Relaxed point defects in BaYCuTe3 (Cmcm)

Each is one defect in a periodic cell, named by the atoms that it adds and removes. Nearby atoms may have rearranged, and its site needn't be the most stable one. Unless it was free, the lattice is the bulk crystal's, which may come from another functional.

Te in place of one Y atom (Ba8Cu8Te25Y7, charge -3), relaxed in r2SCAN:
48
Lattice="-6.6526 -7.465 0 4.4351 0 11.4331 -11.0876 7.465 0" pbc="T T T"
Y -4.086 -0.1 0.025
Y -13.337 0.023 0.042
Te -2.781 -2.993 0.147
Te -11.022 -1.974 0.719
Te -6.591 -1.977 0.746
Te -8.661 5.391 0.751
Te -1.212 -0.809 0.856
Ba -11.14 3.889 2.561
Ba -8.814 -3.756 2.758
Cu -15.444 -0.436 2.842
Cu -11.06 -0.474 2.875
Cu -6.717 -0.449 2.887
Te -4.444 1.038 2.867
Te -13.244 1.059 2.907
Te -8.875 1.101 2.859
Ba -6.603 3.752 2.851
Te -6.496 -6.232 3.01
Ba -4.41 -3.7 3.048
Cu -2.147 -0.244 3.147
Te -11.035 -2.041 5.004
Te -6.656 -1.978 5.039
Te -2.133 -1.997 5.049
Te -8.906 5.442 4.971
Y -8.869 0.032 5.702
Y -4.362 0.028 5.725
Y 0.056 0.096 5.737
Y -13.307 -0.067 5.795
Te -11.105 2.034 6.319
Te -4.355 -5.388 6.444
Te -6.569 2.043 6.399
Te -2.233 2.103 6.432
Cu -11.112 0.451 8.417
Ba -8.873 3.708 8.351
Ba -6.667 -3.678 8.523
Cu -6.55 0.496 8.533
Cu -2.209 0.535 8.538
Te -8.82 -0.964 8.558
Te -4.367 -1.043 8.563
Te 0.002 -0.997 8.562
Cu 2.221 0.553 8.623
Te -6.678 6.462 8.619
Ba -2.17 -3.835 8.719
Ba -4.426 3.858 8.713
Te -4.582 -5.201 10.637
Te -11.14 1.844 10.638
Te -6.58 2 10.69
Te -2.113 1.991 10.728
Y -4.338 0.023 11.429

Te in place of one Y atom (Ba8Cu8Te25Y7, charge -2, atomic moments summing to 0.7 μB), loosely relaxed in r2SCAN:
48
Lattice="-6.6526 -7.465 0 4.4351 0 11.4331 -11.0876 7.465 0" pbc="T T T"
Y -4.13 -0.08 0.007
Y -8.77 0.028 0.001
Y -13.263 -0.007 0.068
Te -2.841 -3.001 0.27
Te -11.003 -1.982 0.722
Te -6.61 -1.986 0.746
Te -8.638 5.414 0.733
Te -1.168 -0.798 0.83
Ba -11.124 3.88 2.551
Ba -8.835 -3.763 2.769
Cu -15.4 -0.474 2.84
Te -6.523 -6.357 2.924
Cu -11.064 -0.48 2.878
Cu -6.72 -0.463 2.886
Te -4.439 1.015 2.863
Te -13.243 1.064 2.911
Te -8.873 1.095 2.857
Ba -6.595 3.742 2.851
Ba -4.463 -3.735 3.08
Cu -2.161 -0.28 3.136
Te -11.037 -2.03 5.021
Te -6.678 -1.983 5.042
Te -2.16 -2.019 5.037
Te -8.88 5.433 4.987
Y -4.386 0.018 5.738
Y 0.043 0.045 5.748
Y -8.87 0.051 5.709
Y -13.302 -0.061 5.788
Te -11.094 2.06 6.325
Te -4.405 -5.414 6.409
Te -6.561 2.047 6.397
Te -2.223 2.075 6.405
Ba -8.8 3.776 8.345
Cu -11.076 0.522 8.441
Ba -6.682 -3.656 8.505
Cu -6.554 0.503 8.533
Cu -2.204 0.534 8.533
Te -4.369 -1.034 8.569
Te 0.001 -1.02 8.552
Te -8.829 -0.939 8.575
Cu 2.195 0.55 8.608
Ba -2.207 -3.835 8.679
Ba -4.431 3.874 8.699
Te -6.639 6.555 8.654
Te -4.605 -5.191 10.597
Te -11.083 1.923 10.693
Te -6.571 2.012 10.692
Te -2.124 1.991 10.721

Te in place of one Cu atom (Ba8Cu7Te25Y8, charge +3), loosely relaxed in r2SCAN:
48
Lattice="-6.6526 -7.465 0 4.4351 0 11.4331 -11.0876 7.465 0" pbc="T T T"
Te -2.172 -2.064 0.635
Te -11.163 -2.094 0.651
Te -8.865 5.415 0.698
Te -6.604 -1.939 0.781
Ba -4.329 -3.808 2.839
Ba -8.886 -3.625 2.831
Cu -1.897 -0.673 2.837
Cu -15.518 -0.488 2.849
Te -9.412 0.882 2.845
Te -13.318 1.005 2.847
Ba -6.714 3.667 2.84
Te -6.605 -6.412 2.86
Cu -11.444 -0.777 2.886
Te -3.936 0.96 2.876
Ba -11.115 3.847 2.856
Te -6.668 -0.067 2.951
Te -6.615 -2.064 5.008
Te -8.878 5.422 5.007
Te -11.173 -2.151 5.072
Te -2.185 -2.044 5.064
Y -13.363 -0.006 5.719
Y 0.05 0.01 5.704
Y -9.064 -0.044 5.819
Y -4.218 0.075 5.834
Te -6.664 1.887 6.25
Te -4.48 -5.382 6.417
Te -11.107 2.017 6.366
Te -2.125 2.099 6.521
Ba -2.177 -3.764 8.424
Cu -11.052 0.51 8.538
Cu -6.621 0.462 8.467
Ba -8.867 3.771 8.454
Te -8.865 -1.061 8.581
Te -4.414 -1.078 8.571
Te 0.007 -0.991 8.584
Cu 2.217 0.554 8.593
Ba -4.467 3.764 8.578
Te -6.659 6.49 8.574
Cu -2.23 0.513 8.667
Ba -6.665 -3.781 8.798
Te -6.723 2.033 10.602
Te -11.091 2.086 10.68
Te -4.298 -5.351 10.757
Te -2.246 1.934 10.885
Y -4.634 0.047 11.319
Y 0.221 0.07 11.341
Y -13.233 -0.002 11.431
Y -8.942 0.019 11.423

Te in place of one Cu atom (Ba8Cu7Te25Y8, charge +1), loosely relaxed in r2SCAN:
48
Lattice="-6.6526 -7.465 0 4.4351 0 11.4331 -11.0876 7.465 0" pbc="T T T"
Te -6.657 -2.211 0.354
Te -2.175 -2.096 0.632
Te -11.155 -2.133 0.665
Te -8.859 5.386 0.745
Ba -4.415 -3.73 2.71
Te -3.97 1.059 2.747
Te -6.622 -6.404 2.808
Ba -8.789 -3.533 2.769
Cu -11.421 -0.693 2.849
Cu -1.94 -0.641 2.806
Te -13.353 1.034 2.836
Te -9.328 0.951 2.776
Cu -15.539 -0.479 2.875
Ba -6.663 3.659 2.93
Ba -11.147 3.843 2.943
Te -6.635 -0.028 3.322
Te -2.276 -1.97 5.021
Te -8.866 5.46 5.027
Te -6.578 -2.217 5.142
Te -11.08 -2.026 5.05
Y -13.31 0.034 5.699
Y -0.003 0.043 5.66
Y -4.393 0.197 5.741
Y -8.888 0.123 5.784
Te -4.466 -5.389 6.403
Te -11.072 2.058 6.417
Te -6.65 2.135 6.523
Te -2.181 2.114 6.471
Te -8.837 -1.045 8.539
Te -4.443 -1.036 8.467
Te -0.011 -1.026 8.478
Cu -11.044 0.473 8.54
Cu 2.203 0.496 8.533
Te -6.643 6.462 8.535
Ba -2.219 -3.768 8.567
Cu -6.633 0.49 8.603
Cu -2.229 0.505 8.587
Ba -6.646 -3.788 8.748
Ba -8.877 3.774 8.658
Ba -4.428 3.772 8.711
Te -4.433 -5.526 10.728
Te -11.061 1.967 10.712
Te -2.237 1.925 10.819
Te -6.645 1.969 10.764
Y -4.452 -0.119 11.309
Y 0.005 -0.116 11.318
Y -8.88 -0.042 11.413
Y -6.618 7.423 11.399

Te in place of one Cu atom (Ba8Cu7Te25Y8, charge +2, atomic moments summing to 0.6 μB), loosely relaxed in r2SCAN:
48
Lattice="-6.6526 -7.465 0 4.4351 0 11.4331 -11.0876 7.465 0" pbc="T T T"
Y -13.356 0.023 0.015
Te -11.121 -2.07 0.657
Te -2.216 -2.029 0.653
Te -8.873 5.433 0.687
Te -6.593 -1.888 0.799
Te -6.695 0.128 2.812
Ba -6.698 3.687 2.792
Ba -11.124 3.864 2.822
Te -6.603 -6.415 2.865
Ba -4.371 -3.766 2.919
Ba -8.842 -3.585 2.914
Cu -11.48 -0.765 2.885
Cu -1.907 -0.664 2.871
Cu -15.525 -0.493 2.85
Te -9.456 0.91 2.875
Te -13.345 1.026 2.865
Te -3.915 1.007 2.889
Te -8.869 5.403 4.996
Te -11.168 -2.156 5.065
Te -2.173 -2.079 5.073
Te -6.618 -2.208 5.217
Y -13.33 -0.04 5.725
Y 0.039 -0.014 5.711
Y -8.948 -0.115 5.802
Y -4.344 -0.048 5.787
Te -6.66 1.896 6.266
Te -4.438 -5.455 6.416
Te -11.066 1.965 6.367
Te -2.19 2 6.464
Ba -2.156 -3.783 8.405
Cu -6.627 0.457 8.49
Ba -8.874 3.746 8.459
Ba -4.461 3.747 8.524
Te -4.399 -1.07 8.607
Te -8.881 -1.043 8.616
Te 0.019 -1.01 8.601
Cu -11.082 0.501 8.556
Cu -2.207 0.491 8.627
Cu 2.236 0.517 8.602
Te -6.653 6.448 8.581
Ba -6.653 -3.752 8.654
Te -6.717 2.051 10.614
Te -4.314 -5.329 10.715
Te -11.092 2.087 10.696
Te -2.24 2.013 10.772
Y -4.582 0.093 11.342
Y 0.184 0.141 11.349
Y -13.261 0.015 11.428

Ba in place of one Te atom (Ba9Cu8Te23Y8, charge +2), loosely relaxed in r2SCAN:
48
Lattice="-6.6526 -7.465 0 4.4351 0 11.4331 -11.0876 7.465 0" pbc="T T T"
Y -11.094 7.434 0.033
Y -13.28 -0.014 0.059
Y -8.972 0.275 0.142
Y -4.295 0.366 0.149
Te -2.393 -1.98 0.709
Te -8.884 5.453 0.72
Te -10.951 -1.995 0.764
Cu -6.631 -0.77 2.265
Cu -2.248 -0.395 2.78
Ba -11.096 3.678 2.821
Te -6.673 -6.411 2.871
Cu -15.566 -0.496 2.886
Cu -11.058 -0.497 2.93
Te -13.312 0.978 2.897
Ba -6.647 3.752 2.867
Te -8.823 1.009 2.971
Te -4.484 1.022 3.012
Ba -8.935 -3.757 3.117
Ba -4.373 -3.795 3.076
Te -2.221 -1.982 4.949
Te -6.596 -2.005 4.965
Te -8.932 5.395 5.029
Te -11.106 -2.06 5.094
Y -13.328 -0.104 5.711
Y -0.052 -0.046 5.749
Y -8.806 -0.075 5.771
Y -4.442 -0.005 5.862
Te -11.009 1.922 6.312
Te -4.533 -5.535 6.355
Te -6.628 1.991 6.513
Te -2.221 2.009 6.485
Ba -2.206 -3.805 7.831
Ba -6.674 -3.661 8.512
Cu -11.12 0.509 8.526
Ba -8.892 3.754 8.512
Te -8.863 -0.996 8.65
Cu 2.214 0.496 8.575
Ba -4.44 3.791 8.601
Te -6.681 6.462 8.605
Te -0.034 -1.003 8.749
Cu -6.606 0.495 8.673
Cu -2.206 0.513 8.651
Te -4.342 -1.067 8.791
Te -4.309 -5.294 10.648
Te -11.105 2.036 10.701
Te -6.723 2.122 10.764
Te -2.197 2.111 10.774
Ba -2.095 -2.717 11.142

Ba in place of one Te atom (Ba9Cu8Te23Y8, charge +4), loosely relaxed in r2SCAN:
48
Lattice="-6.6526 -7.465 0 4.4351 0 11.4331 -11.0876 7.465 0" pbc="T T T"
Y -13.407 0.004 0.003
Te -11.005 -2.06 0.705
Te -2.466 -1.946 0.695
Te -8.919 5.413 0.651
Cu -15.553 -0.538 2.822
Cu -2.205 -0.449 2.811
Te -8.893 0.896 2.847
Ba -11.108 3.675 2.796
Ba -6.704 3.716 2.778
Te -6.659 -6.444 2.852
Cu -11.067 -0.652 2.934
Te -13.262 0.877 2.859
Te -4.481 0.945 2.877
Ba -4.249 -4.015 3.191
Ba -9.005 -3.892 3.201
Cu -6.681 0.284 4.007
Te -6.601 -2.114 4.965
Te -2.166 -2.019 4.953
Te -8.942 5.375 4.976
Te -11.21 -2.177 5.083
Y -13.365 -0.118 5.704
Y -0.013 -0.038 5.717
Y -8.978 -0.204 5.768
Y -4.345 -0.079 5.851
Te -11.056 1.894 6.246
Te -6.671 1.859 6.335
Te -4.502 -5.512 6.403
Te -2.211 2.005 6.463
Ba -2.145 -3.744 7.923
Ba -8.922 3.789 8.295
Cu -11.109 0.553 8.519
Ba -4.463 3.72 8.542
Ba -6.676 -3.681 8.554
Te -8.919 -1.044 8.63
Cu -6.687 0.467 8.554
Cu -2.19 0.467 8.555
Te -6.652 6.466 8.599
Cu 2.366 0.619 8.661
Te -4.357 -1.071 8.768
Te 0.073 -0.897 8.758
Te -4.034 -5.003 10.65
Te -6.916 2.2 10.592
Te -11.132 2.157 10.66
Te -2.219 1.75 10.885
Ba -1.889 -2.205 11.397
Y -13.241 0.007 11.424
Y -4.909 0.333 11.402
Y 0.552 0.622 11.423

Ba in place of one Te atom (Ba9Cu8Te23Y8, charge +3, atomic moments summing to 0.3 μB), loosely relaxed in r2SCAN:
48
Lattice="-6.6526 -7.465 0 4.4351 0 11.4331 -11.0876 7.465 0" pbc="T T T"
Y -17.69 -0.026 0.005
Y -13.363 -0.018 0.025
Y -9.23 0.275 0.047
Y -3.99 0.54 0.025
Te -11.028 -2.06 0.726
Te -2.436 -1.969 0.69
Te -8.9 5.406 0.693
Cu -2.245 -0.409 2.773
Ba -11.113 3.667 2.833
Te -6.672 -6.435 2.851
Cu -11.086 -0.573 2.9
Cu -15.561 -0.531 2.852
Te -13.305 0.94 2.866
Te -8.839 0.915 2.903
Te -4.545 0.928 2.92
Ba -6.676 3.709 2.879
Cu -6.704 -0.622 2.956
Ba -8.958 -3.8 3.138
Ba -4.343 -3.881 3.157
Te -2.208 -1.973 4.94
Te -8.938 5.394 5.009
Te -11.125 -2.09 5.077
Te -6.6 -2.103 5.088
Y -13.327 -0.101 5.696
Y -0.036 -0.023 5.722
Y -8.828 -0.102 5.751
Y -4.437 -0.016 5.834
Te -11.019 1.917 6.282
Te -4.501 -5.517 6.38
Te -6.639 1.971 6.464
Te -2.229 2.016 6.457
Ba -2.171 -3.746 7.883
Ba -8.904 3.779 8.415
Cu -11.109 0.533 8.523
Ba -6.686 -3.692 8.559
Te -8.889 -1.016 8.628
Cu -6.644 0.495 8.633
Cu -2.214 0.484 8.564
Cu 2.314 0.574 8.621
Ba -4.444 3.747 8.599
Te -6.652 6.464 8.594
Te 0.043 -0.916 8.735
Te -4.365 -1.071 8.769
Te -4.113 -5.111 10.628
Te -11.125 2.098 10.68
Te -6.837 2.164 10.707
Te -2.219 1.859 10.843
Ba -1.935 -2.431 11.25

Ba in place of one Y atom (Ba9Cu8Te24Y7, charge -1), relaxed in r2SCAN:
48
Lattice="-6.6526 -7.465 0 4.4351 0 11.4331 -11.0876 7.465 0" pbc="T T T"
Y -8.871 0.001 -0.001
Y -4.452 -0.003 0.041
Te -11.079 -2.021 0.701
Te -6.678 -2.041 0.728
Te -2.407 -2.137 0.836
Te -8.67 5.321 0.793
Ba -8.873 -3.759 2.831
Cu -11.09 -0.489 2.843
Te -8.875 1.048 2.843
Te -13.294 1.052 2.789
Ba -11.089 3.776 2.832
Cu -15.503 -0.493 2.877
Cu -6.668 -0.487 2.858
Cu -2.236 -0.539 2.934
Te -4.432 1.007 2.893
Ba -6.605 3.696 2.934
Ba -4.499 -3.791 2.961
Te -6.677 -6.434 3.055
Te -11.065 -2.018 4.989
Te -6.687 -2.018 5.02
Te -8.873 5.435 5.018
Te -2.233 -2.066 5.092
Y -13.3 0.032 5.617
Y -8.881 0.03 5.691
Y -4.427 -0.027 5.736
Y -0.006 -0.029 5.812
Te -11.075 2.069 6.338
Te -4.433 -5.434 6.412
Te -6.618 2.021 6.405
Te -2.245 2.017 6.434
Te -6.628 6.439 8.377
Ba -6.71 -3.694 8.495
Te -8.875 -1.008 8.532
Cu -11.072 0.542 8.498
Ba -8.813 3.789 8.467
Ba -2.214 -3.774 8.598
Te -0.014 -1.052 8.636
Te -4.434 -1.045 8.585
Cu -6.644 0.49 8.568
Cu -2.218 0.49 8.582
Cu 2.2 0.493 8.553
Ba -4.431 3.759 8.6
Te -4.636 -5.323 10.64
Te -10.899 2.138 10.597
Te -6.63 2.039 10.702
Te -2.23 2.021 10.725
Y -8.857 0.002 11.385
Ba 4.434 0 11.432

Ba in place of one Cu atom (Ba9Cu7Te24Y8, charge +1), relaxed in r2SCAN:
48
Lattice="-6.6526 -7.465 0 4.4351 0 11.4331 -11.0876 7.465 0" pbc="T T T"
Y -13.354 -0.004 0.029
Te -6.627 -2.167 0.392
Te -11.129 -2.083 0.69
Te -2.223 -2.053 0.659
Te -8.877 5.406 0.696
Te -6.608 -6.457 2.834
Te -3.891 1.267 2.848
Ba -4.409 -3.822 2.856
Ba -8.725 -3.531 2.869
Cu -11.315 -0.645 2.877
Cu -2.054 -0.599 2.86
Cu -15.519 -0.497 2.852
Ba -6.609 -0.179 2.875
Te -13.348 1.009 2.874
Te -9.402 1.163 2.862
Ba -6.681 3.782 2.855
Ba -11.182 3.911 2.852
Te -11.134 -2.105 5.049
Te -8.881 5.413 5.013
Te -2.214 -2.046 5.054
Te -6.605 -2.196 5.357
Y -13.342 -0.021 5.733
Y 0.043 0.018 5.687
Y -9.03 -0.042 5.84
Y -4.26 0.033 5.806
Te -6.662 1.923 6.271
Te -4.424 -5.433 6.427
Te -11.128 2.021 6.427
Te -2.153 2.046 6.501
Ba -2.203 -3.723 8.548
Te 0.02 -1.025 8.527
Cu -6.65 0.474 8.494
Ba -8.874 3.734 8.481
Te -8.879 -1.067 8.623
Te -4.428 -1.033 8.578
Cu -11.075 0.473 8.559
Cu -2.208 0.495 8.631
Cu 2.234 0.477 8.559
Ba -4.446 3.706 8.568
Te -6.643 6.402 8.572
Ba -6.635 -3.746 8.665
Te -6.722 2.029 10.631
Te -4.362 -5.438 10.69
Te -11.068 2.021 10.697
Te -2.241 1.938 10.858
Y 0.155 0.013 11.31
Y -13.265 -0.015 11.409
Y -4.613 0.013 11.354

Y in place of one Te atom (Ba8Cu8Te23Y9, charge +1, atomic moments summing to 1.1 μB), relaxed in r2SCAN:
48
Lattice="-6.6526 -7.465 0 4.4351 0 11.4331 -11.0876 7.465 0" pbc="T T T"
Y -6.662 -7.401 0.096
Y -13.3 0.069 0.096
Y -8.918 0.118 0.109
Y -4.285 0.366 0.118
Te -2.296 -1.93 0.686
Te -8.905 5.519 0.736
Te -11.141 -1.963 0.761
Cu -6.542 -0.724 1.72
Cu -2.23 -0.404 2.799
Ba -11.063 3.643 2.799
Ba -6.66 3.712 2.842
Ba -8.894 -3.683 2.884
Ba -4.463 -3.682 2.92
Cu -15.56 -0.481 2.92
Cu -11.11 -0.469 2.927
Te -8.764 0.888 2.949
Te -13.349 1.054 2.943
Te -6.676 -6.42 2.967
Te -4.505 0.944 3.006
Te -2.222 -2.063 4.928
Te -8.912 5.371 5.044
Te -11.106 -2.099 5.056
Te -6.61 -2.157 5.168
Y -13.309 -0.12 5.723
Y -8.785 -0.149 5.789
Y -0.092 -0.105 5.789
Y -4.437 -0.101 5.881
Te -10.962 1.91 6.298
Te -4.567 -5.609 6.411
Te -6.607 1.918 6.546
Te -2.256 1.953 6.49
Ba -2.2 -3.881 7.835
Ba -6.709 -3.666 8.536
Ba -8.871 3.761 8.534
Cu -11.123 0.587 8.566
Ba -4.439 3.782 8.608
Te -8.91 -0.966 8.7
Cu -6.614 0.446 8.72
Cu -2.218 0.526 8.694
Cu 2.248 0.582 8.715
Te -6.66 6.523 8.655
Te -4.255 -1.187 8.817
Te -0.067 -1.042 8.813
Te -4.252 -5.114 10.748
Te -11.21 2.228 10.725
Te -6.686 2.105 10.768
Te -2.226 2.151 10.773
Y -2.051 -2.563 10.964

Y in place of one Te atom (Ba8Cu8Te23Y9, charge +3), loosely relaxed in r2SCAN:
48
Lattice="-6.6526 -7.465 0 4.4351 0 11.4331 -11.0876 7.465 0" pbc="T T T"
Y -6.584 -7.393 0.089
Y -13.365 0.061 0.114
Y -9.161 0.183 0.106
Y -4.059 0.387 0.103
Te -2.23 -1.936 0.697
Te -11.133 -2.023 0.754
Te -8.886 5.486 0.758
Cu -6.573 -0.497 1.497
Cu -2.216 -0.371 2.776
Ba -11.03 3.608 2.846
Ba -4.446 -3.675 2.914
Cu -15.568 -0.501 2.933
Cu -11.117 -0.537 2.924
Te -8.749 0.799 2.935
Ba -6.692 3.677 2.898
Te -6.653 -6.393 2.951
Te -4.558 0.87 2.974
Te -13.345 1.016 2.954
Ba -8.935 -3.751 3.072
Te -2.204 -2.023 4.896
Te -11.132 -2.115 5.095
Te -8.927 5.372 5.068
Te -6.602 -2.192 5.212
Y -13.324 -0.138 5.748
Y -0.068 -0.09 5.749
Y -8.77 -0.191 5.813
Y -4.457 -0.135 5.876
Te -10.936 1.865 6.276
Te -4.561 -5.597 6.431
Te -6.608 1.912 6.516
Te -2.278 1.919 6.506
Ba -2.153 -3.889 7.726
Ba -8.868 3.806 8.447
Ba -6.725 -3.719 8.577
Cu -11.129 0.632 8.595
Ba -4.452 3.709 8.639
Cu -4.067 -6.702 8.703
Te -8.976 -0.99 8.726
Cu -2.237 0.454 8.658
Cu -6.958 0.62 8.711
Te -6.604 6.5 8.675
Te -0.071 -1.062 8.817
Te -4.257 -1.234 8.858
Te -11.215 2.333 10.711
Te -4.151 -5.028 10.754
Y -2.053 -2.394 10.826
Te -6.793 2.17 10.787
Te -2.211 1.91 10.881

Y in place of one Te atom (Ba8Cu8Te23Y9, charge +5), loosely relaxed in r2SCAN:
48
Lattice="-6.6526 -7.465 0 4.4351 0 11.4331 -11.0876 7.465 0" pbc="T T T"
Y -13.477 0.049 0.017
Y -9.49 0.168 0.08
Y -3.697 0.622 0.164
Te -11.21 -2.136 0.694
Te -2.38 -1.942 0.699
Te -8.925 5.397 0.664
Cu -15.569 -0.547 2.828
Ba -11.105 3.641 2.829
Te -6.674 -6.435 2.851
Cu -11.14 -0.684 2.917
Cu -2.21 -0.473 2.852
Te -8.907 0.802 2.889
Te -13.304 0.909 2.87
Ba -6.742 3.679 2.873
Ba -4.326 -3.915 3.012
Te -4.41 1.033 3.002
Ba -8.93 -3.738 3.09
Cu -6.648 0.219 4.004
Te -2.176 -2.058 4.955
Te -8.956 5.374 4.992
Te -11.204 -2.205 5.08
Te -6.556 -2.138 5.071
Y -0.029 -0.041 5.643
Y -13.361 -0.135 5.687
Y -8.944 -0.269 5.811
Y -4.316 -0.11 5.853
Te -11.001 1.835 6.225
Te -4.529 -5.528 6.366
Te -6.654 1.819 6.359
Te -2.21 2.006 6.514
Ba -2.13 -3.892 7.841
Ba -8.915 3.753 8.284
Cu -2.131 0.412 8.498
Ba -4.518 3.73 8.519
Ba -6.655 -3.711 8.557
Cu -11.116 0.582 8.56
Cu -6.967 0.579 8.598
Te -6.669 6.504 8.608
Cu -4.19 -6.699 8.689
Te -8.963 -1.081 8.677
Te -4.248 -1.187 8.823
Te 0.167 -0.882 8.754
Y -1.908 -1.702 10.64
Te -6.896 2.203 10.645
Te -3.973 -4.877 10.698
Te -11.15 2.27 10.651
Te -2.186 1.303 11.034
Y -13.181 0.049 11.426

Y in place of one Te atom (Ba8Cu8Te23Y9, charge -1, atomic moments summing to 1.2 μB), relaxed in r2SCAN:
48
Lattice="-6.6526 -7.465 0 4.4351 0 11.4331 -11.0876 7.465 0" pbc="T T T"
Y -8.88 -0.105 0.048
Y -13.268 -0.093 0.051
Te -2.346 -2.243 0.738
Te -8.736 5.247 0.696
Te -11.073 -2.125 0.8
Te -6.671 -2.196 0.885
Y -6.622 -5.375 1.583
Cu -16.054 -0.133 2.546
Cu -1.662 -0.065 2.553
Te -4.505 0.96 2.823
Te -13.257 1.084 2.816
Cu -11.139 -0.504 2.914
Te -8.898 0.993 2.886
Ba -11.07 3.773 2.924
Cu -6.7 -0.513 2.991
Ba -6.662 3.676 2.99
Ba -9.026 -3.759 3.293
Ba -4.277 -3.637 3.327
Y 0.036 0.414 4.855
Te -8.914 5.628 4.871
Te -2.096 -1.804 5.001
Te -11.14 -1.96 5.115
Te -6.672 -1.976 5.177
Y -13.352 0.077 5.648
Y -4.42 0.075 5.712
Y -8.875 0.056 5.775
Te -4.431 -5.4 6.491
Te -2.199 2.049 6.481
Te -11.086 2.059 6.483
Te -6.662 2.08 6.488
Te 0.009 -0.961 8.446
Te -6.658 6.35 8.438
Ba -2.198 -3.667 8.563
Te -8.856 -1.06 8.601
Te -4.449 -1.054 8.585
Cu -11.12 0.398 8.574
Cu -2.238 0.443 8.645
Cu 2.273 0.405 8.645
Cu -6.655 0.477 8.601
Ba -6.66 -3.806 8.679
Ba -4.418 3.696 8.665
Ba -8.918 3.773 8.662
Te -4.355 -5.577 10.816
Te -11.157 1.861 10.762
Te -2.214 1.908 10.812
Te -6.637 1.952 10.771
Y -0.002 -0.169 11.372
Y -6.656 6.937 11.388

Y in place of one Te atom (Ba8Cu8Te23Y9, charge +2, atomic moments summing to 0.5 μB), relaxed in r2SCAN:
48
Lattice="-6.6526 -7.465 0 4.4351 0 11.4331 -11.0876 7.465 0" pbc="T T T"
Y -6.655 -7.424 0.105
Y -13.282 0.052 0.111
Y -8.95 0.25 0.066
Y -4.281 0.371 0.091
Te -2.321 -1.935 0.683
Te -8.879 5.511 0.742
Te -11.019 -1.958 0.754
Cu -6.592 -0.683 1.661
Cu -2.236 -0.394 2.772
Ba -11.062 3.64 2.817
Ba -6.645 3.727 2.849
Ba -4.453 -3.721 2.95
Cu -15.564 -0.512 2.937
Cu -11.102 -0.483 2.921
Te -8.748 0.872 2.934
Te -13.342 1.024 2.948
Te -6.666 -6.444 2.971
Ba -8.913 -3.775 3.019
Te -4.546 0.898 2.99
Te -2.22 -2.048 4.903
Te -11.104 -2.092 5.068
Te -8.914 5.355 5.063
Te -6.596 -2.163 5.172
Y -13.318 -0.128 5.738
Y -8.768 -0.154 5.795
Y -0.079 -0.114 5.796
Y -4.429 -0.115 5.888
Te -10.953 1.895 6.281
Te -4.568 -5.607 6.421
Te -6.599 1.927 6.516
Te -2.247 1.945 6.493
Ba -2.192 -3.847 7.767
Ba -6.686 -3.644 8.519
Ba -8.873 3.782 8.496
Cu -11.142 0.602 8.558
Ba -4.445 3.773 8.573
Te -8.94 -0.961 8.711
Cu -2.215 0.533 8.712
Cu -6.821 0.57 8.707
Cu 2.351 0.609 8.695
Te -6.644 6.508 8.668
Te -0.102 -1.068 8.84
Te -4.231 -1.185 8.86
Te -4.23 -5.131 10.745
Te -11.209 2.244 10.72
Te -6.716 2.159 10.771
Te -2.2 2.183 10.772
Y -2.086 -2.666 10.997

Y in place of one Te atom (Ba8Cu8Te23Y9, charge +4, atomic moments summing to 0.6 μB), loosely relaxed in r2SCAN:
48
Lattice="-6.6526 -7.465 0 4.4351 0 11.4331 -11.0876 7.465 0" pbc="T T T"
Y -17.626 0.046 0.014
Y -13.437 0.047 0.02
Y -9.38 0.105 0.116
Y -3.759 0.595 0.102
Te -11.241 -2.128 0.693
Te -2.355 -1.939 0.702
Te -8.919 5.411 0.676
Cu -15.565 -0.539 2.845
Ba -11.101 3.648 2.807
Te -6.668 -6.43 2.877
Cu -11.133 -0.679 2.918
Cu -2.205 -0.467 2.852
Te -13.3 0.917 2.883
Te -8.925 0.856 2.926
Ba -6.743 3.674 2.862
Ba -4.329 -3.907 3.006
Ba -8.917 -3.684 2.978
Te -4.409 1.041 2.963
Cu -6.648 0.224 3.979
Te -6.564 -2.135 5.043
Te -2.164 -2.06 4.958
Te -8.949 5.372 5.006
Te -11.186 -2.213 5.074
Y -13.342 -0.142 5.7
Y -0.018 -0.037 5.684
Y -8.936 -0.264 5.813
Y -4.315 -0.097 5.82
Te -10.995 1.846 6.25
Te -4.501 -5.524 6.378
Te -6.65 1.821 6.365
Te -2.21 2.016 6.47
Ba -2.107 -3.88 7.879
Ba -8.887 3.752 8.346
Cu -2.155 0.426 8.473
Ba -6.657 -3.738 8.569
Cu -6.937 0.541 8.597
Cu -11.109 0.562 8.564
Ba -4.505 3.686 8.562
Te -6.666 6.496 8.619
Cu -4.245 -6.729 8.709
Te -4.306 -1.163 8.745
Te -8.958 -1.1 8.676
Te 0.126 -0.89 8.783
Te -3.991 -4.896 10.706
Y -2.095 -1.704 10.692
Te -6.842 2.147 10.653
Te -11.135 2.227 10.665
Te -2.189 1.446 10.945

Y in place of one Ba atom (Ba7Cu8Te24Y9, charge +1), relaxed in r2SCAN:
48
Lattice="-6.6526 -7.465 0 4.4351 0 11.4331 -11.0876 7.465 0" pbc="T T T"
Y -8.854 -0.004 0.021
Y -4.456 0.005 0.022
Te -6.671 -2.046 0.707
Te -2.237 -2.007 0.744
Te -11.175 -2.095 0.838
Te -8.715 5.308 0.796
Te -8.734 1.184 2.849
Te -6.612 -6.511 2.856
Ba -8.84 -3.828 2.853
Ba -4.45 -3.747 2.861
Cu -15.45 -0.535 2.865
Cu -6.684 -0.528 2.859
Cu -11.049 -0.383 2.857
Cu -2.303 -0.424 2.867
Te -13.3 1.047 2.851
Te -4.623 1.191 2.853
Ba -11.089 3.716 2.864
Y -6.651 4.096 2.869
Te -11.185 -2.088 4.882
Te -8.724 5.32 4.942
Te -6.675 -2.044 5.01
Te -2.24 -2.005 4.988
Y -13.29 0.026 5.731
Y -8.857 0.006 5.677
Y -4.462 0.005 5.694
Y 0.011 -0.037 5.717
Te -4.431 -5.467 6.413
Te -11.074 2.028 6.41
Te -6.662 2.031 6.402
Te -2.186 1.999 6.381
Te -8.875 -1.048 8.544
Ba -4.425 3.679 8.536
Ba -6.644 -3.748 8.562
Ba -2.227 -3.72 8.569
Te -4.448 -1.025 8.579
Te 0.018 -1.037 8.573
Cu -11.08 0.478 8.558
Cu -6.667 0.49 8.555
Cu -2.211 0.483 8.551
Cu 2.257 0.461 8.564
Ba -8.863 3.709 8.611
Te -6.621 6.393 8.577
Te -4.418 -5.471 10.728
Te -11.095 1.986 10.73
Te -6.643 2.004 10.73
Te -2.218 2.014 10.706
Y -8.86 0.007 11.406
Y -6.653 7.429 11.426
